Relaxed structures: I41/amd Sn(110) on I4/mcm FeSn2(101)

4 cells of Sn(110) on 1 of FeSn2(101), with [001] along [010]; the film is strained by +2.9% and +2.1% in the plane and −1.6% along its normal. The learned potential PET-MAD placed the film on the substrate, for up to three pairs of terminations. DFT then relaxed up to 6 Å on each side of the interface, with the rest of the substrate held and the rest of the film rigid, and the same atoms of each slab alone.

The interface (Fe12Sn48), relaxed in r2SCAN+rVV10:
60
Lattice="6.5547 0 0 0 8.4278 0 0 0 36" pbc="T T F"
Sn 4.334 2.384 6.556
Sn 1.056 6.597 6.556
Fe 0 0.73 6.923
Fe 3.277 4.943 6.923
Sn 1.056 3.289 7.289
Sn 4.334 7.503 7.289
Sn 2.221 0.719 8.617
Sn 5.498 4.932 8.617
Fe 3.277 3.278 8.983
Fe 0 7.492 8.983
Sn 5.498 1.624 9.349
Sn 2.221 5.838 9.349
Sn 1.056 3.268 10.677
Sn 4.334 7.481 10.677
Fe 3.277 1.613 11.043
Fe 0 5.827 11.043
Sn 4.334 4.173 11.409
Sn 1.056 8.387 11.409
Sn 5.487 1.59 12.746
Sn 2.208 5.805 12.755
Fe 6.54 4.174 13.081
Fe 3.259 8.391 13.081
Sn 2.229 2.516 13.499
Sn 5.501 6.723 13.509
Sn 4.348 4.146 14.815
Sn 1.07 8.37 14.8
Fe 0.007 2.506 15.122
Fe 3.273 6.715 15.143
Sn 4.301 0.855 15.552
Sn 1.035 5.052 15.572
Sn 2.192 2.496 16.997
Sn 5.464 6.776 16.958
Fe 6.53 0.87 17.102
Fe 3.314 5.091 17.142
Sn 5.537 3.32 17.613
Sn 2.164 7.514 17.619
Sn 4.305 0.796 19.076
Sn 1.387 4.78 19.082
Sn 4.604 5.421 19.646
Sn 0.761 0.961 19.653
Sn 0.449 6.826 21.146
Sn 4.803 2.856 21.358
Sn 1.815 3.041 21.525
Sn 3.492 7.415 21.69
Sn 5.468 0.665 23.428
Sn 0.437 4.918 23.483
Sn 3.84 4.953 23.497
Sn 1.901 0.783 23.561
Sn 3.178 2.724 25.524
Sn 6.455 2.724 25.524
Sn 1.539 6.938 25.524
Sn 4.817 6.938 25.524
Sn 0.724 0.618 27.603
Sn 4.001 0.618 27.603
Sn 2.362 4.832 27.603
Sn 5.64 4.832 27.603
Sn 1.56 2.715 29.54
Sn 4.837 2.715 29.54
Sn 3.199 6.928 29.54
Sn 6.476 6.928 29.54

The strained slab of I41/amd Sn(110) alone (Sn24), relaxed in r2SCAN+rVV10:
24
Lattice="6.5547 0 0 0 8.4278 0 0 0 23.04" pbc="T T F"
Sn 1.599 0.223 6.409
Sn 4.879 0.219 6.408
Sn 3.235 4.435 6.404
Sn 6.522 4.436 6.415
Sn 1.695 2.572 8.274
Sn 4.966 2.574 8.268
Sn 0.053 6.79 8.274
Sn 3.328 6.786 8.268
Sn 2.874 0.475 10.521
Sn 6.143 0.478 10.519
Sn 1.234 4.689 10.521
Sn 4.508 4.691 10.518
Sn 3.274 2.754 12.508
Sn 6.551 2.754 12.508
Sn 1.635 6.968 12.508
Sn 4.912 6.968 12.508
Sn 0.819 0.648 14.587
Sn 4.097 0.648 14.587
Sn 2.458 4.862 14.587
Sn 5.736 4.862 14.587
Sn 1.656 2.745 16.523
Sn 4.933 2.745 16.523
Sn 0.017 6.959 16.523
Sn 3.294 6.959 16.523
